Relaxed structures from a DFT study of a free-standing (100) film of 8 cation layers cut from polar orthorhombic (Pca21) Hf0.5Zr0.5O2; polar axis c, Hf and Zr in alternate planes, with 2 H2O taken up on each face per 26 Å² cell

They can include metastable forms, forms that only their symmetry keeps from distorting, and reference structures, such as a clean host or a free molecule. Many lattices were held, and may come from another functional. Learned potentials proposed many of the starting structures, and made any amorphous part.

A film (8 H, 8 Hf, 36 O and 8 Zr atoms), relaxed in r2SCAN+rVV10:
60
Lattice="5.0387 0 0 0 5.0614 0 0 0 37.2" pbc="T T F"
H 4.974 2.531 6.99
O 0.114 3.437 7.266
H 2.666 0.281 7.351
H 4.274 3.867 7.473
O 2.979 4.79 8.076
O 2.376 2.215 8.338
H 1.117 1.198 8.471
O 0.364 0.568 8.632
Zr 1.396 3.703 9.208
Hf 3.647 1.212 9.582
O 4.681 3.024 9.999
O 2.307 4.985 10.623
O 2.369 2.451 10.894
O 4.698 0.489 11.323
Zr 3.729 3.721 11.874
Hf 1.364 1.163 12.211
O 0.374 2.981 12.708
O 2.726 4.963 13.262
O 2.719 2.417 13.477
O 0.352 0.457 13.952
Zr 1.351 3.681 14.505
Hf 3.695 1.148 14.837
O 4.684 2.967 15.347
O 2.335 4.95 15.895
O 2.336 2.402 16.088
O 4.706 0.446 16.582
Zr 3.71 3.669 17.13
Hf 1.364 1.133 17.463
O 0.38 2.957 17.973
O 2.725 4.938 18.523
O 2.726 2.389 18.71
O 0.354 0.435 19.208
Zr 1.348 3.656 19.756
Hf 3.696 1.121 20.088
O 4.677 2.946 20.598
O 2.335 4.927 21.145
O 2.331 2.376 21.337
O 4.707 0.422 21.835
Zr 3.706 3.648 22.382
Hf 1.364 1.11 22.713
O 0.377 2.934 23.227
O 2.718 4.918 23.756
O 2.725 2.364 23.969
O 0.347 0.413 24.474
Zr 1.343 3.637 25.006
Hf 3.709 1.123 25.343
O 4.67 2.938 25.861
O 2.355 4.933 26.338
O 2.301 2.365 26.605
O 4.694 0.426 27.184
Zr 3.642 3.662 27.647
Hf 1.397 1.088 27.996
O 0.383 2.976 28.567
H 1.129 3.62 28.734
O 2.351 4.634 28.879
O 2.962 2.125 29.154
H 4.273 1.222 29.722
O 0.126 0.804 29.903
H 2.637 2.671 29.879
H 5.021 4.964 30.21

A film (8 H, 8 Hf, 36 O and 8 Zr atoms), relaxed in r2SCAN+rVV10:
60
Lattice="5.0387 0 0 0 5.0614 0 0 0 37.7" pbc="T T F"
H 0.845 3.488 7.014
O 0.355 3.529 7.838
H 2.312 1.724 8.041
H 0.341 0.588 8.312
H 3.658 4.277 8.254
O 2.676 2.347 8.676
O 3.005 4.875 8.668
O 0.473 0.669 9.267
Zr 1.36 3.702 9.646
Hf 3.657 1.177 10.138
O 4.668 3.062 10.528
O 2.269 4.973 11.166
O 2.343 2.432 11.3
O 4.681 0.51 11.827
Zr 3.704 3.707 12.346
Hf 1.367 1.166 12.7
O 0.381 3.006 13.188
O 2.736 4.972 13.766
O 2.725 2.423 13.924
O 0.362 0.48 14.44
Zr 1.349 3.692 14.978
Hf 3.693 1.157 15.315
O 4.673 2.989 15.818
O 2.329 4.961 16.382
O 2.329 2.413 16.55
O 4.699 0.466 17.06
Zr 3.706 3.682 17.603
Hf 1.363 1.146 17.937
O 0.382 2.976 18.443
O 2.726 4.952 19.002
O 2.727 2.403 19.178
O 0.355 0.453 19.683
Zr 1.348 3.672 20.227
Hf 3.695 1.137 20.563
O 4.676 2.965 21.07
O 2.334 4.943 21.62
O 2.331 2.393 21.808
O 4.706 0.441 22.31
Zr 3.705 3.665 22.856
Hf 1.365 1.127 23.187
O 0.378 2.953 23.7
O 2.719 4.936 24.231
O 2.725 2.382 24.442
O 0.348 0.433 24.949
Zr 1.344 3.656 25.481
Hf 3.71 1.143 25.818
O 4.67 2.958 26.335
O 2.355 4.953 26.813
O 2.301 2.385 27.079
O 4.695 0.447 27.659
Zr 3.643 3.682 28.12
Hf 1.398 1.109 28.472
O 0.383 2.997 29.042
H 1.129 3.64 29.209
O 2.353 4.655 29.353
O 2.962 2.147 29.628
H 4.275 1.245 30.198
O 0.129 0.827 30.38
H 2.639 2.694 30.352
H 5.022 4.986 30.686

A film (8 H, 8 Hf, 36 O and 8 Zr atoms), relaxed in r2SCAN+rVV10:
60
Lattice="5.0387 0 0 0 5.0614 0 0 0 37.6" pbc="T T F"
H 0.563 3.346 6.989
O 0.128 3.328 7.846
H 3.355 2.683 7.997
H 3.759 4.412 8.201
H 0.73 1.022 8.351
O 2.647 2.359 8.584
O 2.995 4.873 8.605
O 0.485 0.656 9.21
Zr 1.362 3.708 9.561
Hf 3.639 1.174 10.059
O 4.68 3.054 10.47
O 2.268 4.957 11.099
O 2.324 2.417 11.201
O 4.668 0.499 11.742
Zr 3.7 3.692 12.264
Hf 1.356 1.153 12.62
O 0.378 2.995 13.112
O 2.73 4.959 13.689
O 2.722 2.408 13.836
O 0.356 0.467 14.358
Zr 1.346 3.678 14.896
Hf 3.687 1.143 15.236
O 4.668 2.978 15.739
O 2.323 4.948 16.304
O 2.324 2.399 16.469
O 4.695 0.453 16.981
Zr 3.702 3.669 17.525
Hf 1.358 1.133 17.859
O 0.378 2.964 18.366
O 2.722 4.939 18.924
O 2.722 2.389 19.101
O 0.351 0.439 19.606
Zr 1.345 3.659 20.151
Hf 3.691 1.124 20.486
O 4.673 2.952 20.995
O 2.33 4.929 21.544
O 2.327 2.379 21.734
O 4.703 0.426 22.234
Zr 3.702 3.652 22.78
Hf 1.361 1.113 23.113
O 0.373 2.938 23.627
O 2.715 4.921 24.156
O 2.721 2.367 24.369
O 0.344 0.417 24.875
Zr 1.34 3.641 25.408
Hf 3.706 1.127 25.745
O 4.667 2.941 26.263
O 2.352 4.937 26.74
O 2.298 2.369 27.007
O 4.692 0.43 27.586
Zr 3.639 3.665 28.047
Hf 1.394 1.093 28.399
O 0.38 2.98 28.97
H 1.126 3.624 29.137
O 2.348 4.638 29.28
O 2.959 2.13 29.555
H 4.27 1.225 30.125
O 0.123 0.807 30.306
H 2.635 2.676 30.28
H 5.016 4.966 30.611

A film (8 H, 8 Hf, 36 O and 8 Zr atoms), relaxed in r2SCAN+rVV10:
60
Lattice="5.0387 0 0 0 5.0614 0 0 0 38.1" pbc="T T F"
H 0.83 3.429 7.015
O 0.352 3.559 7.836
H 2.294 1.705 8.056
H 3.654 4.276 8.25
H 0.329 0.549 8.311
O 2.665 2.343 8.672
O 3.006 4.872 8.673
O 0.469 0.669 9.262
Zr 1.36 3.704 9.647
Hf 3.657 1.18 10.138
O 4.667 3.062 10.528
O 2.267 4.976 11.165
O 2.341 2.435 11.299
O 4.678 0.512 11.827
Zr 3.702 3.709 12.346
Hf 1.365 1.169 12.699
O 0.38 3.009 13.186
O 2.735 4.974 13.766
O 2.725 2.425 13.922
O 0.362 0.483 14.44
Zr 1.348 3.693 14.976
Hf 3.692 1.158 15.315
O 4.671 2.992 15.816
O 2.328 4.961 16.382
O 2.327 2.413 16.547
O 4.698 0.468 17.06
Zr 3.705 3.681 17.601
Hf 1.363 1.146 17.937
O 0.384 2.979 18.442
O 2.727 4.951 19.004
O 2.73 2.402 19.171
O 0.358 0.456 19.684
Zr 1.351 3.67 20.225
Hf 3.694 1.136 20.561
O 4.674 2.968 21.067
O 2.334 4.939 21.628
O 2.328 2.391 21.793
O 4.703 0.446 22.308
Zr 3.708 3.659 22.848
Hf 1.366 1.126 23.186
O 0.392 2.96 23.69
O 2.726 4.93 24.252
O 2.745 2.381 24.409
O 0.357 0.44 24.938
Zr 1.359 3.651 25.463
Hf 3.698 1.122 25.818
O 4.663 2.96 26.312
O 2.354 4.926 26.874
O 2.267 2.374 27.004
O 4.707 0.457 27.598
Zr 3.675 3.643 28.03
Hf 1.387 1.108 28.507
O 0.486 3.077 28.913
O 3.009 2.233 29.482
O 2.611 4.782 29.497
H 3.661 1.643 29.913
H 0.315 2.884 29.851
H 2.215 4.105 30.055
O 0.321 0.974 30.287
H 0.705 0.61 31.085

A film (8 H, 8 Hf, 36 O and 8 Zr atoms), relaxed in r2SCAN+rVV10:
60
Lattice="5.0387 0 0 0 5.0614 0 0 0 38" pbc="T T F"
H 0.831 3.472 6.984
O 0.342 3.525 7.808
H 2.295 1.707 8.015
H 3.646 4.264 8.225
H 0.326 0.564 8.283
O 2.661 2.333 8.647
O 2.994 4.861 8.64
O 0.46 0.656 9.237
Zr 1.349 3.689 9.617
Hf 3.645 1.164 10.11
O 4.657 3.049 10.498
O 2.257 4.96 11.137
O 2.331 2.419 11.271
O 4.668 0.497 11.799
Zr 3.692 3.693 12.318
Hf 1.354 1.152 12.672
O 0.369 2.993 13.158
O 2.724 4.956 13.738
O 2.713 2.408 13.895
O 0.35 0.467 14.412
Zr 1.336 3.676 14.949
Hf 3.679 1.141 15.288
O 4.658 2.976 15.789
O 2.314 4.944 16.355
O 2.313 2.395 16.52
O 4.682 0.451 17.033
Zr 3.691 3.664 17.574
Hf 1.348 1.129 17.91
O 0.368 2.961 18.415
O 2.71 4.933 18.978
O 2.713 2.385 19.143
O 0.34 0.44 19.657
Zr 1.333 3.652 20.197
Hf 3.675 1.119 20.534
O 4.652 2.954 21.039
O 2.311 4.923 21.603
O 2.305 2.375 21.762
O 4.679 0.433 22.281
Zr 3.685 3.643 22.819
Hf 1.345 1.11 23.158
O 0.368 2.947 23.661
O 2.703 4.914 24.231
O 2.721 2.367 24.374
O 0.335 0.431 24.907
Zr 1.329 3.635 25.432
Hf 3.67 1.107 25.789
O 4.627 2.957 26.282
O 2.309 4.908 26.864
O 2.249 2.351 26.956
O 4.681 0.469 27.553
Zr 3.628 3.637 27.999
Hf 1.35 1.119 28.48
O 0.485 3.078 28.834
O 2.967 2.251 29.455
O 2.571 4.809 29.472
H 0.794 3.496 29.65
H 3.741 1.775 29.83
H 3.257 0.056 30.087
O 0.096 0.704 30.157
H 0.527 0.704 31.016

A film (8 H, 8 Hf, 36 O and 8 Zr atoms), relaxed in r2SCAN+rVV10:
60
Lattice="5.0387 0 0 0 5.0614 0 0 0 38" pbc="T T F"
H 0.573 3.365 6.99
O 0.138 3.346 7.848
H 3.365 2.699 7.999
H 3.769 4.428 8.204
H 0.738 1.037 8.353
O 2.657 2.375 8.586
O 3.004 4.889 8.608
O 0.495 0.673 9.215
Zr 1.371 3.723 9.564
Hf 3.648 1.189 10.062
O 4.688 3.071 10.472
O 2.276 4.972 11.102
O 2.332 2.433 11.203
O 4.675 0.516 11.746
Zr 3.707 3.708 12.266
Hf 1.363 1.169 12.622
O 0.385 3.011 13.114
O 2.737 4.973 13.692
O 2.729 2.423 13.837
O 0.363 0.483 14.36
Zr 1.351 3.691 14.898
Hf 3.692 1.156 15.237
O 4.671 2.992 15.739
O 2.328 4.96 16.306
O 2.327 2.411 16.467
O 4.698 0.466 16.982
Zr 3.706 3.679 17.523
Hf 1.364 1.143 17.859
O 0.384 2.976 18.363
O 2.727 4.947 18.927
O 2.73 2.398 19.093
O 0.358 0.452 19.605
Zr 1.35 3.666 20.147
Hf 3.694 1.131 20.483
O 4.673 2.963 20.988
O 2.332 4.934 21.551
O 2.326 2.385 21.715
O 4.701 0.441 22.23
Zr 3.707 3.654 22.77
Hf 1.365 1.12 23.108
O 0.39 2.954 23.612
O 2.725 4.924 24.175
O 2.743 2.375 24.332
O 0.355 0.434 24.86
Zr 1.357 3.645 25.385
Hf 3.697 1.116 25.74
O 4.662 2.954 26.234
O 2.352 4.92 26.796
O 2.265 2.367 26.926
O 4.704 0.451 27.521
Zr 3.673 3.636 27.953
Hf 1.384 1.102 28.428
O 0.484 3.07 28.834
O 3.006 2.227 29.404
O 2.609 4.776 29.419
H 3.658 1.636 29.836
H 0.311 2.876 29.772
H 2.21 4.1 29.976
O 0.318 0.963 30.208
H 0.713 0.617 31.01
